Relaxed structures: F-43m InAs(110) on Pmn21 Cu2MgSiS4(010)

5 cells of InAs(110) on 3 of Cu2MgSiS4(010), with [001] along [001]; the film is strained by +4.6% and +1.1% in the plane and −1.6% along its normal. The learned potential PET-MAD placed the film on the substrate, for up to three pairs of terminations. DFT then relaxed up to 6 Å on each side of the interface, with the rest of the substrate held and the rest of the film rigid, and the same atoms of each slab alone.

The interface (55 As, 36 Cu, 55 In, 18 Mg, 72 S and 18 Si atoms), relaxed in r2SCAN+rVV10:
254
Lattice="6.1539 0 0 0 22.5205 0 0 0 53.76" pbc="T T F"
S 0.742 1.722 6.523
S 0.742 5.784 6.526
S 0.742 9.229 6.523
S 0.742 13.29 6.526
S 0.742 16.735 6.523
S 0.742 20.797 6.526
Cu 2.822 1.859 7.242
Cu 2.821 5.642 7.246
Cu 2.822 9.366 7.242
Cu 2.821 13.149 7.246
Cu 2.822 16.873 7.242
Cu 2.821 20.655 7.246
S 4.043 -0.002 7.432
S 4.043 7.505 7.432
S 4.043 15.012 7.432
Si 0.052 0 7.56
Si 0.052 7.506 7.56
Si 0.052 15.013 7.56
Mg 0.133 3.753 7.756
Mg 0.133 11.259 7.756
Mg 0.133 18.766 7.756
S 3.796 3.752 7.908
S 3.796 11.258 7.908
S 3.796 18.765 7.908
S 0.677 0.004 9.636
S 0.677 7.51 9.636
S 0.677 15.017 9.636
Mg 3.14 0.002 9.735
Mg 3.14 7.508 9.735
Mg 3.14 15.015 9.735
Si 3.122 3.755 9.947
Si 3.122 11.262 9.947
Si 3.122 18.768 9.947
S 0.988 3.755 10.049
S 0.988 11.262 10.049
S 0.988 18.768 10.049
Cu 0.01 1.832 10.814
Cu 0.008 5.68 10.812
Cu 0.01 9.339 10.814
Cu 0.008 13.186 10.812
Cu 0.01 16.846 10.814
Cu 0.008 20.693 10.812
S 3.891 2.024 10.941
S 3.89 5.487 10.939
S 3.891 9.531 10.941
S 3.89 12.994 10.939
S 3.891 17.037 10.941
S 3.89 20.501 10.939
S 0.801 1.72 12.985
S 0.801 5.787 12.985
S 0.801 9.226 12.985
S 0.801 13.294 12.985
S 0.801 16.733 12.985
S 0.801 20.801 12.985
Cu 3.069 1.895 13.087
Cu 3.069 5.612 13.087
Cu 3.069 9.402 13.087
Cu 3.069 13.119 13.087
Cu 3.069 16.909 13.087
Cu 3.069 20.625 13.087
S 4.064 0 13.902
S 4.064 7.507 13.902
S 4.064 15.014 13.902
Si 0.047 0 14.008
Si 0.047 7.507 14.008
Si 0.047 15.014 14.008
Mg 0.06 3.753 14.152
S 3.762 3.753 14.248
Mg 0.06 11.26 14.152
S 3.762 11.26 14.248
Mg 0.06 18.767 14.152
S 3.762 18.767 14.248
S 0.685 0 16.048
S 0.685 7.507 16.048
S 0.685 15.014 16.048
Mg 3.137 0 16.143
Mg 3.137 7.507 16.143
Mg 3.137 15.014 16.143
Si 3.124 3.753 16.287
Si 3.124 11.26 16.287
Si 3.124 18.767 16.287
S 0.987 3.753 16.394
S 0.987 11.26 16.394
S 0.987 18.767 16.394
Cu 6.146 1.858 17.208
Cu 6.146 5.648 17.208
Cu 6.146 9.365 17.208
Cu 6.146 13.155 17.208
Cu 6.146 16.872 17.208
Cu 6.146 20.662 17.208
S 3.878 2.034 17.311
S 3.878 5.473 17.311
S 3.878 9.54 17.311
S 3.878 12.98 17.311
S 3.878 17.047 17.311
S 3.878 20.487 17.311
S 0.809 5.769 19.343
S 0.842 9.182 19.303
S 0.824 13.33 19.32
S 0.819 1.716 19.37
S 0.785 16.707 19.396
S 0.812 20.812 19.385
Cu 3.085 1.923 19.482
Cu 3.076 5.624 19.47
Cu 3.103 9.409 19.48
Cu 3.086 13.117 19.475
Cu 3.053 16.876 19.469
Cu 3.079 20.611 19.479
S 4.076 0.005 20.235
Si 0.055 7.491 20.341
S 4.066 7.509 20.318
Mg 0.059 11.257 20.295
S 4.042 15.003 20.341
Si 0.054 0.009 20.423
Si 0.032 14.984 20.431
Mg 0.068 3.739 20.523
Mg 0.062 18.77 20.53
S 3.774 3.781 20.645
S 3.792 11.266 20.648
S 3.763 18.738 20.611
S 0.695 7.507 22.373
S 0.66 0.04 22.48
S 0.972 11.216 22.52
S 0.624 14.863 22.479
Mg 3.131 22.513 22.464
Mg 3.163 7.41 22.589
Mg 3.088 15.128 22.593
Si 3.141 3.695 22.692
S 0.999 3.914 22.747
Si 3.097 11.284 22.67
Si 3.148 18.821 22.661
S 0.998 18.664 22.759
Cu 5.981 9.409 23.218
Cu 0 2.01 23.59
Cu 0.01 20.593 23.562
S 3.869 1.98 23.697
Cu 6.039 12.799 23.746
Cu 6.138 16.753 23.675
S 3.888 20.529 23.669
S 3.885 5.379 23.844
Cu 6.14 5.789 23.774
S 3.81 9.539 23.758
S 3.773 13.016 23.774
S 3.884 17.153 23.813
As 0.836 6.934 25.744
As 0.899 2.407 25.795
As 0.659 11.569 25.796
As 0.893 15.979 25.765
As 0.959 20.486 25.762
In 2.14 9.32 26.022
In 2.289 4.723 26.097
In 2.211 13.659 26.148
In 2.331 18.174 26.113
In 2.195 0.208 26.394
In 5.51 6.987 27.929
As 3.98 9.228 27.947
In 5.571 15.969 27.944
In 5.605 20.455 27.925
In 5.569 2.485 27.962
As 4.081 4.717 28.015
In 5.464 11.482 28.034
As 4.048 13.75 28.019
As 4.126 18.224 28.016
As 4.166 0.201 28.071
In 2.458 0.207 30.133
As 0.981 2.469 30.112
In 2.448 4.726 30.119
As 0.939 6.974 30.082
In 2.439 9.207 30.118
As 0.96 11.465 30.113
In 2.432 13.734 30.131
As 0.967 15.983 30.105
In 2.471 18.228 30.11
As 0.982 20.473 30.106
As 4.055 0.212 32.229
In 5.538 2.464 32.229
As 4.055 4.716 32.229
In 5.538 6.968 32.229
As 4.055 9.221 32.229
In 5.538 11.473 32.229
As 4.055 13.725 32.229
In 5.538 15.977 32.229
As 4.055 18.229 32.229
In 5.538 20.481 32.229
In 2.461 0.212 34.347
As 0.978 2.464 34.347
In 2.461 4.716 34.347
As 0.978 6.968 34.347
In 2.461 9.22 34.347
As 0.978 11.473 34.347
In 2.461 13.725 34.347
As 0.978 15.977 34.347
In 2.461 18.229 34.347
As 0.978 20.481 34.347
As 4.055 0.212 36.465
In 5.538 2.464 36.465
As 4.055 4.716 36.465
In 5.538 6.968 36.465
As 4.055 9.221 36.465
In 5.538 11.473 36.465
As 4.055 13.725 36.465
In 5.538 15.977 36.465
As 4.055 18.229 36.465
In 5.538 20.481 36.465
In 2.461 0.212 38.582
As 0.978 2.464 38.582
In 2.461 4.716 38.582
As 0.978 6.968 38.582
In 2.461 9.22 38.582
As 0.978 11.473 38.582
In 2.461 13.725 38.582
As 0.978 15.977 38.582
In 2.461 18.229 38.582
As 0.978 20.481 38.582
As 4.055 0.212 40.7
In 5.538 2.464 40.7
As 4.055 4.716 40.7
In 5.538 6.968 40.7
As 4.055 9.221 40.7
In 5.538 11.473 40.7
As 4.055 13.725 40.7
In 5.538 15.977 40.7
As 4.055 18.229 40.7
In 5.538 20.481 40.7
In 2.447 0.218 42.788
As 0.949 2.47 42.837
In 2.447 4.722 42.788
As 0.949 6.974 42.837
In 2.447 9.226 42.788
As 0.949 11.478 42.837
In 2.447 13.73 42.788
As 0.949 15.982 42.837
In 2.447 18.234 42.788
As 0.949 20.486 42.837
As 4.075 0.222 44.918
As 4.075 4.726 44.918
As 4.075 9.23 44.918
As 4.075 13.734 44.918
As 4.075 18.238 44.918
In 5.543 2.474 45.011
In 5.543 6.978 45.011
In 5.543 11.482 45.011
In 5.543 15.986 45.011
In 5.543 20.49 45.011
In 2.03 0.223 46.556
In 2.03 4.727 46.556
In 2.03 9.231 46.556
In 2.03 13.736 46.556
In 2.03 18.24 46.556
As 0.795 2.475 47.263
As 0.795 6.979 47.263
As 0.795 11.483 47.263
As 0.795 15.987 47.263
As 0.795 20.491 47.263

The strained slab of F-43m InAs(110) alone (55 As and 55 In atoms), relaxed in r2SCAN+rVV10:
110
Lattice="6.1539 0 0 0 22.5205 0 0 0 35.84" pbc="T T F"
As 0.774 2.456 7.122
As 0.774 6.96 7.122
As 0.774 11.463 7.122
As 0.774 15.968 7.122
As 0.774 20.471 7.122
In 2.01 0.206 7.827
In 2.01 4.711 7.825
In 2.011 9.215 7.825
In 2.01 13.719 7.827
In 2.011 18.223 7.825
In 5.523 2.456 9.377
In 5.523 6.96 9.377
In 5.523 11.464 9.377
In 5.523 15.968 9.377
In 5.523 20.472 9.377
As 4.052 0.203 9.468
As 4.052 4.708 9.468
As 4.052 9.212 9.468
As 4.052 13.716 9.468
As 4.052 18.22 9.468
As 0.929 2.459 11.55
As 0.929 6.963 11.549
As 0.929 11.467 11.55
As 0.929 15.971 11.549
As 0.929 20.475 11.549
In 2.425 0.207 11.597
In 2.425 4.711 11.597
In 2.425 9.215 11.597
In 2.425 13.719 11.597
In 2.425 18.223 11.597
As 4.032 0.203 13.685
In 5.515 2.455 13.685
As 4.032 4.707 13.685
In 5.515 6.959 13.685
As 4.032 9.211 13.685
In 5.515 11.463 13.685
As 4.032 13.715 13.685
In 5.515 15.967 13.685
As 4.032 18.219 13.685
In 5.515 20.471 13.685
In 2.438 0.203 15.803
As 0.955 2.455 15.803
In 2.438 4.707 15.803
As 0.955 6.959 15.803
In 2.438 9.211 15.803
As 0.955 11.463 15.803
In 2.438 13.715 15.803
As 0.955 15.967 15.803
In 2.438 18.219 15.803
As 0.955 20.471 15.803
As 4.032 0.203 17.92
In 5.515 2.455 17.92
As 4.032 4.707 17.92
In 5.515 6.959 17.92
As 4.032 9.211 17.92
In 5.515 11.463 17.92
As 4.032 13.715 17.92
In 5.515 15.967 17.92
As 4.032 18.219 17.92
In 5.515 20.471 17.92
In 2.438 0.203 20.038
As 0.955 2.455 20.038
In 2.438 4.707 20.038
As 0.955 6.959 20.038
In 2.438 9.211 20.038
As 0.955 11.463 20.038
In 2.438 13.715 20.038
As 0.955 15.967 20.038
In 2.438 18.219 20.038
As 0.955 20.471 20.038
As 4.032 0.203 22.156
In 5.515 2.455 22.156
As 4.032 4.707 22.156
In 5.515 6.959 22.156
As 4.032 9.211 22.156
In 5.515 11.463 22.156
As 4.032 13.715 22.156
In 5.515 15.967 22.156
As 4.032 18.219 22.156
In 5.515 20.471 22.156
In 2.424 0.208 24.244
In 2.424 4.713 24.244
In 2.424 9.217 24.244
In 2.424 13.721 24.244
In 2.424 18.225 24.244
As 0.926 2.46 24.293
As 0.926 6.965 24.293
As 0.926 11.469 24.293
As 0.926 15.973 24.293
As 0.926 20.477 24.293
As 4.051 0.213 26.374
As 4.051 4.717 26.374
As 4.051 9.221 26.374
As 4.051 13.725 26.374
As 4.051 18.229 26.374
In 5.52 2.465 26.466
In 5.52 6.969 26.466
In 5.52 11.473 26.466
In 5.52 15.977 26.466
In 5.52 20.481 26.466
In 2.007 0.214 28.011
In 2.007 4.718 28.011
In 2.007 9.222 28.011
In 2.007 13.726 28.011
In 2.007 18.23 28.011
As 0.772 2.465 28.718
As 0.772 6.969 28.718
As 0.772 11.473 28.718
As 0.772 15.978 28.718
As 0.772 20.482 28.718
